Relaxed structures: F-43m GaSb(100) on P4/nmm NdOCl(001)

4 cells of GaSb(100) on 5 of NdOCl(001), with [01-1] along [120]; the film is strained by +4.3% and +4.3% in the plane and −4.0% along its normal. The learned potential PET-MAD placed the film on the substrate, for up to three pairs of terminations. DFT then relaxed up to 6 Å on each side of the interface, with the rest of the substrate held and the rest of the film rigid, and the same atoms of each slab alone.

The interface (30 Cl, 32 Ga, 30 Nd, 30 O and 32 Sb atoms), relaxed in r2SCAN+rVV10:
154
Lattice="4.0312 8.0624 0 -8.0624 4.0312 0 0 0 57.6" pbc="T T F"
Cl -6.047 4.033 7.214
Cl -2.016 4.033 7.214
Cl 2.015 4.033 7.214
Cl -2.016 8.064 7.214
Cl 2.015 8.064 7.214
Nd -4.029 2.016 8.652
Nd 0.002 2.016 8.652
Nd -4.029 6.047 8.652
Nd 0.002 6.047 8.652
Nd -4.029 10.078 8.652
O -2.011 2.016 9.895
O -8.057 4.032 9.898
O -4.026 4.032 9.898
O 0.005 4.032 9.898
O -6.042 6.048 9.895
O -2.011 6.048 9.895
O 2.02 6.048 9.895
O -4.026 8.064 9.898
O 0.005 8.064 9.898
O -2.011 10.079 9.895
Nd -6.044 4.033 11.135
Nd -2.013 4.033 11.135
Nd -6.044 8.064 11.135
Nd -2.013 8.064 11.135
Nd 2.018 8.064 11.135
Cl -4.031 2.016 12.527
Cl 0 2.016 12.527
Cl -4.031 6.047 12.527
Cl 0 6.047 12.527
Cl -4.031 10.078 12.527
Cl -6.047 4.031 14.259
Cl -2.016 4.031 14.259
Cl 2.016 4.031 14.259
Cl -2.016 8.062 14.259
Cl 2.016 8.062 14.259
Nd -4.031 2.016 15.589
Nd 0 2.016 15.589
Nd -4.031 6.047 15.589
Nd 0 6.047 15.589
Nd -4.031 10.078 15.589
O 0 0 16.776
O -2.016 2.016 16.776
O -4.031 4.031 16.776
O 0 4.031 16.776
O -6.047 6.047 16.776
O -2.016 6.047 16.776
O 2.016 6.047 16.776
O -4.031 8.062 16.776
O 0 8.062 16.776
O -2.016 10.078 16.776
Nd -6.047 4.031 17.961
Nd -2.016 4.031 17.961
Nd 2.016 4.031 17.961
Nd -2.016 8.062 17.961
Nd 2.016 8.062 17.961
Cl -4.031 2.016 19.292
Cl 0 2.016 19.292
Cl -4.031 6.047 19.292
Cl 0 6.047 19.292
Cl -4.031 10.078 19.292
Cl -6.047 4.031 21.024
Cl -2.016 4.031 21.024
Cl 2.016 4.031 21.024
Cl -2.016 8.062 21.024
Cl 2.016 8.062 21.024
Nd -0.005 2.01 22.358
Nd 0.01 6.05 22.375
Nd -4.029 6.057 22.354
Nd -4.037 10.078 22.37
Nd -0.002 10.072 22.361
O -2.015 2.011 23.539
O -4.03 4.036 23.52
O -6.053 6.049 23.529
O -2.011 6.054 23.536
O 0.001 4.028 23.552
O 2.017 6.047 23.588
O -4.035 8.072 23.55
O 0.005 8.064 23.569
O 4.027 8.053 23.555
O -2.016 10.075 23.556
Nd -6.035 4.039 24.717
Nd -2.023 4.032 24.718
Nd -6.053 8.045 24.741
Nd -2.016 8.056 24.739
Nd 2.018 8.079 24.758
Cl -4.061 6.082 26.048
Cl -0.003 1.938 26.118
Cl -3.966 2.109 26.121
Cl -0.073 6.029 26.183
Cl -3.98 10.037 26.198
Ga -3.626 10.496 29.248
Ga -1.554 4.509 29.401
Sb 0.722 3.39 29.501
Sb 2.194 7.67 29.457
Sb -1.358 9.35 29.511
Sb -3.844 5.58 29.593
Ga -0.552 1.463 31.065
Ga -4.604 3.418 31.119
Ga 1.444 5.533 31.082
Ga -2.6 7.509 31.138
Sb -2.566 2.453 32.601
Sb -6.617 4.476 32.594
Sb -0.566 6.51 32.612
Sb -4.62 8.532 32.608
Ga -1.576 4.485 34.076
Ga -5.607 6.5 34.076
Ga 0.439 8.516 34.076
Ga -3.592 10.532 34.076
Sb 0.439 3.477 35.543
Sb -3.592 5.493 35.543
Sb 2.455 7.508 35.543
Sb -1.576 9.524 35.543
Ga -0.568 1.462 37.01
Ga -4.599 3.477 37.01
Ga 1.447 5.493 37.01
Ga -2.584 7.508 37.01
Sb -2.584 2.469 38.476
Sb -6.615 4.485 38.476
Sb -0.568 6.5 38.476
Sb -4.599 8.516 38.476
Ga -1.576 4.485 39.943
Ga -5.607 6.5 39.943
Ga 0.439 8.516 39.943
Ga -3.592 10.532 39.943
Sb 0.439 3.477 41.41
Sb -3.592 5.493 41.41
Sb 2.455 7.508 41.41
Sb -1.576 9.524 41.41
Ga -0.568 1.462 42.877
Ga -4.599 3.477 42.877
Ga 1.447 5.493 42.877
Ga -2.584 7.508 42.877
Sb -2.584 2.469 44.344
Sb -6.615 4.485 44.344
Sb -0.568 6.5 44.344
Sb -4.599 8.516 44.344
Ga -1.576 4.485 45.811
Ga -5.607 6.5 45.811
Ga 0.439 8.516 45.811
Ga -3.592 10.532 45.811
Sb 0.444 3.48 47.267
Sb -3.591 5.501 47.266
Sb 2.455 7.516 47.266
Sb -1.572 9.526 47.267
Ga -0.564 1.465 48.78
Ga -4.595 3.479 48.78
Ga 1.452 5.495 48.78
Ga -2.58 7.511 48.78
Sb -2.46 2.713 50.338
Sb -6.725 4.263 50.335
Sb -0.678 6.279 50.335
Sb -4.475 8.759 50.338
Ga -5.593 6.509 50.395
Ga 0.453 8.524 50.395

The strained slab of F-43m GaSb(100) alone (32 Ga and 32 Sb atoms), relaxed in r2SCAN+rVV10:
64
Lattice="4.0312 8.0624 0 -8.0624 4.0312 0 0 0 34.56" pbc="T T F"
Sb 0.688 3.357 6.847
Ga -1.573 4.486 6.771
Sb -3.833 5.618 6.849
Sb 2.213 7.634 6.848
Sb -1.328 9.405 6.847
Ga -3.589 10.534 6.773
Ga -0.567 1.465 8.439
Ga -4.598 3.48 8.439
Ga 1.448 5.495 8.439
Ga -2.582 7.512 8.439
Sb -2.584 2.469 9.943
Sb -6.613 4.489 9.943
Sb -0.567 6.505 9.943
Sb -4.6 8.516 9.943
Ga -1.576 4.487 11.41
Ga -5.607 6.503 11.41
Ga 0.439 8.518 11.41
Ga -3.592 10.534 11.41
Sb 0.439 3.479 12.877
Sb -3.592 5.495 12.877
Sb 2.455 7.51 12.877
Sb -1.576 9.526 12.877
Ga -0.568 1.464 14.344
Ga -4.6 3.479 14.344
Ga 1.447 5.495 14.344
Ga -2.584 7.511 14.344
Sb -2.584 2.471 15.811
Sb -6.615 4.487 15.811
Sb -0.568 6.503 15.811
Sb -4.6 8.518 15.811
Ga -1.576 4.487 17.278
Ga -5.607 6.503 17.278
Ga 0.439 8.518 17.278
Ga -3.592 10.534 17.278
Sb 0.439 3.479 18.745
Sb -3.592 5.495 18.745
Sb 2.455 7.51 18.745
Sb -1.576 9.526 18.745
Ga -0.568 1.464 20.212
Ga -4.6 3.479 20.212
Ga 1.447 5.495 20.212
Ga -2.584 7.511 20.212
Sb -2.584 2.471 21.679
Sb -6.615 4.487 21.679
Sb -0.568 6.503 21.679
Sb -4.6 8.518 21.679
Ga -1.576 4.487 23.145
Ga -5.607 6.503 23.145
Ga 0.439 8.518 23.145
Ga -3.592 10.534 23.145
Sb 0.443 3.482 24.602
Sb -3.591 5.503 24.6
Sb 2.455 7.518 24.6
Sb -1.572 9.529 24.602
Ga -0.564 1.467 26.115
Ga -4.595 3.482 26.114
Ga 1.452 5.497 26.114
Ga -2.58 7.514 26.115
Sb -2.46 2.715 27.673
Sb -6.725 4.265 27.669
Sb -0.678 6.281 27.669
Ga -5.594 6.511 27.729
Ga 0.453 8.527 27.729
Sb -4.475 8.762 27.673

The interface (30 Cl, 32 Ga, 30 Nd, 30 O and 32 Sb atoms), relaxed in r2SCAN+rVV10:
154
Lattice="4.0312 8.0624 0 -8.0624 4.0312 0 0 0 60.48" pbc="T T F"
Cl -6.047 4.033 7.105
Cl -2.016 4.033 7.105
Cl 2.015 4.033 7.105
Cl -2.016 8.064 7.105
Cl 2.015 8.064 7.105
Nd -4.029 2.016 8.542
Nd 0.002 2.016 8.542
Nd -4.029 6.047 8.542
Nd 0.002 6.047 8.542
Nd -4.029 10.078 8.542
O -2.011 2.016 9.785
O -8.057 4.032 9.788
O -4.026 4.032 9.788
O 0.005 4.032 9.788
O -6.042 6.048 9.785
O -2.011 6.048 9.785
O 2.02 6.048 9.785
O -4.026 8.064 9.788
O 0.005 8.064 9.788
O -2.011 10.079 9.785
Nd -6.044 4.033 11.025
Nd -2.013 4.033 11.025
Nd -6.044 8.064 11.025
Nd -2.013 8.064 11.025
Nd 2.018 8.064 11.025
Cl -4.031 2.016 12.417
Cl 0 2.016 12.417
Cl -4.031 6.047 12.417
Cl 0 6.047 12.417
Cl -4.031 10.078 12.417
Cl -6.047 4.031 14.149
Cl -2.016 4.031 14.149
Cl 2.016 4.031 14.149
Cl -2.016 8.062 14.149
Cl 2.016 8.062 14.149
Nd -4.031 2.016 15.48
Nd 0 2.016 15.48
Nd -4.031 6.047 15.48
Nd 0 6.047 15.48
Nd -4.031 10.078 15.48
O 0 0 16.666
O -2.016 2.016 16.666
O -4.031 4.031 16.666
O 0 4.031 16.666
O -6.047 6.047 16.666
O -2.016 6.047 16.666
O 2.016 6.047 16.666
O -4.031 8.062 16.666
O 0 8.062 16.666
O -2.016 10.078 16.666
Nd -6.047 4.031 17.852
Nd -2.016 4.031 17.852
Nd 2.016 4.031 17.852
Nd -2.016 8.062 17.852
Nd 2.016 8.062 17.852
Cl -4.031 2.016 19.182
Cl 0 2.016 19.182
Cl -4.031 6.047 19.182
Cl 0 6.047 19.182
Cl -4.031 10.078 19.182
Cl -6.047 4.031 20.915
Cl -2.016 4.031 20.915
Cl 2.016 4.031 20.915
Cl -2.016 8.062 20.915
Cl 2.016 8.062 20.915
Nd -4.026 2.015 22.25
Nd -4.022 6.043 22.247
Nd 0.004 2.013 22.252
Nd 0.005 6.047 22.251
Nd -4.023 10.081 22.251
O -2.012 2.015 23.439
O -8.055 4.031 23.449
O -4.024 4.028 23.438
O 0.002 4.031 23.428
O -6.04 6.041 23.425
O -2.009 6.044 23.444
O 2.025 6.05 23.425
O -4.021 8.058 23.421
O 0.005 8.065 23.435
O -2.007 10.08 23.438
Nd -6.033 4.035 24.624
Nd -2.009 4.026 24.623
Nd -6.038 8.058 24.609
Nd -2.013 8.063 24.62
Nd 2.017 8.06 24.622
Cl 0.014 2.068 26.027
Cl -4.06 6.046 26.03
Cl 0.069 6.069 26.003
Cl -4.024 10.003 26.01
Cl -4.025 2.017 26.058
Sb -3.582 11.766 29.135
Sb -1.461 5.598 29.232
Ga 0.401 1.573 30.813
Ga -3.141 4.541 30.811
Ga 2.945 6.577 30.787
Ga -1.564 7.62 30.764
Sb -3.367 9.037 32.145
Sb -1.37 3.009 32.187
Sb -5.352 5.132 32.168
Sb 0.718 7.135 32.159
Ga -0.238 5.034 33.623
Ga -2.259 11.069 33.613
Ga -4.293 7.058 33.7
Ga 1.749 9.065 33.705
Sb 1.756 4.028 35.141
Sb -2.275 6.043 35.141
Sb 3.772 8.059 35.141
Sb -0.26 10.074 35.141
Ga 0.748 2.012 36.608
Ga -3.283 4.028 36.608
Ga 2.764 6.043 36.608
Ga -1.267 8.059 36.608
Sb -1.267 3.02 38.075
Sb -5.299 5.035 38.075
Sb 0.748 7.051 38.075
Sb -3.283 9.067 38.075
Ga -0.26 5.035 39.542
Ga -4.291 7.051 39.542
Ga 1.756 9.067 39.542
Ga -2.275 11.082 39.542
Sb 1.756 4.028 41.009
Sb -2.275 6.043 41.009
Sb 3.772 8.059 41.009
Sb -0.26 10.074 41.009
Ga 0.748 2.012 42.475
Ga -3.283 4.028 42.475
Ga 2.764 6.043 42.475
Ga -1.267 8.059 42.475
Sb -1.267 3.02 43.942
Sb -5.299 5.035 43.942
Sb 0.748 7.051 43.942
Sb -3.283 9.067 43.942
Ga -0.26 5.035 45.409
Ga -4.291 7.051 45.409
Ga 1.756 9.067 45.409
Ga -2.275 11.082 45.409
Sb 1.756 4.028 46.876
Sb -2.275 6.043 46.876
Sb 3.772 8.059 46.876
Sb -0.26 10.074 46.876
Ga 0.739 1.993 48.347
Ga -3.274 4.046 48.346
Ga 2.773 6.062 48.346
Ga -1.277 8.039 48.347
Sb -1.265 3.027 49.836
Sb -5.295 5.043 49.833
Sb 0.752 7.059 49.833
Sb -3.28 9.073 49.836
Ga 0.292 4.768 51.162
Ga -4.83 7.328 51.161
Ga 1.216 9.343 51.161
Ga -1.723 10.814 51.162
Sb 1.745 4 53.114
Sb -0.27 10.047 53.114

The strained slab of F-43m GaSb(100) alone (32 Ga and 32 Sb atoms), relaxed in r2SCAN+rVV10:
64
Lattice="4.0312 8.0624 0 -8.0624 4.0312 0 0 0 38.4" pbc="T T F"
Sb 3.228 8.382 7.302
Sb -2.91 6.413 7.381
Ga -2.812 4.448 8.979
Ga -7.328 5.463 8.981
Ga -1.279 7.513 8.979
Ga -4.803 10.515 8.98
Sb -1.014 3.017 10.342
Sb 0.945 6.934 10.342
Sb -5.105 4.923 10.358
Sb -3.035 9.063 10.357
Ga -4.152 7.034 11.812
Ga 1.898 9.048 11.8
Ga -0.094 5.005 11.886
Ga -2.111 11.053 11.895
Sb 1.915 4.002 13.331
Sb -2.116 6.017 13.331
Sb 3.931 8.033 13.331
Sb -0.101 10.049 13.331
Ga 0.907 1.986 14.798
Ga -3.124 4.002 14.798
Ga 2.923 6.017 14.798
Ga -1.108 8.033 14.798
Sb -1.108 2.994 16.265
Sb -5.14 5.01 16.265
Sb 0.907 7.025 16.265
Sb -3.124 9.041 16.265
Ga -0.101 5.01 17.732
Ga -4.132 7.025 17.732
Ga 1.915 9.041 17.732
Ga -2.116 11.056 17.732
Sb 1.915 4.002 19.199
Sb -2.116 6.017 19.199
Sb 3.931 8.033 19.199
Sb -0.101 10.049 19.199
Ga 0.907 1.986 20.666
Ga -3.124 4.002 20.666
Ga 2.923 6.017 20.666
Ga -1.108 8.033 20.666
Sb -1.108 2.994 22.133
Sb -5.14 5.01 22.133
Sb 0.907 7.025 22.133
Sb -3.124 9.041 22.133
Ga -0.101 5.01 23.6
Ga -4.132 7.025 23.6
Ga 1.915 9.041 23.6
Ga -2.116 11.056 23.6
Sb 1.915 4.002 25.066
Sb -2.116 6.017 25.066
Sb 3.931 8.033 25.066
Sb -0.101 10.049 25.066
Ga 0.898 1.967 26.537
Ga -3.115 4.02 26.536
Ga 2.932 6.036 26.536
Ga -1.118 8.014 26.537
Sb -1.105 3.001 28.026
Sb -5.136 5.017 28.023
Sb 0.911 7.033 28.023
Sb -3.121 9.048 28.026
Ga 0.451 4.742 29.352
Ga -4.672 7.302 29.352
Ga 1.375 9.318 29.352
Ga -1.564 10.788 29.352
Sb 1.904 3.974 31.305
Sb -0.111 10.021 31.305
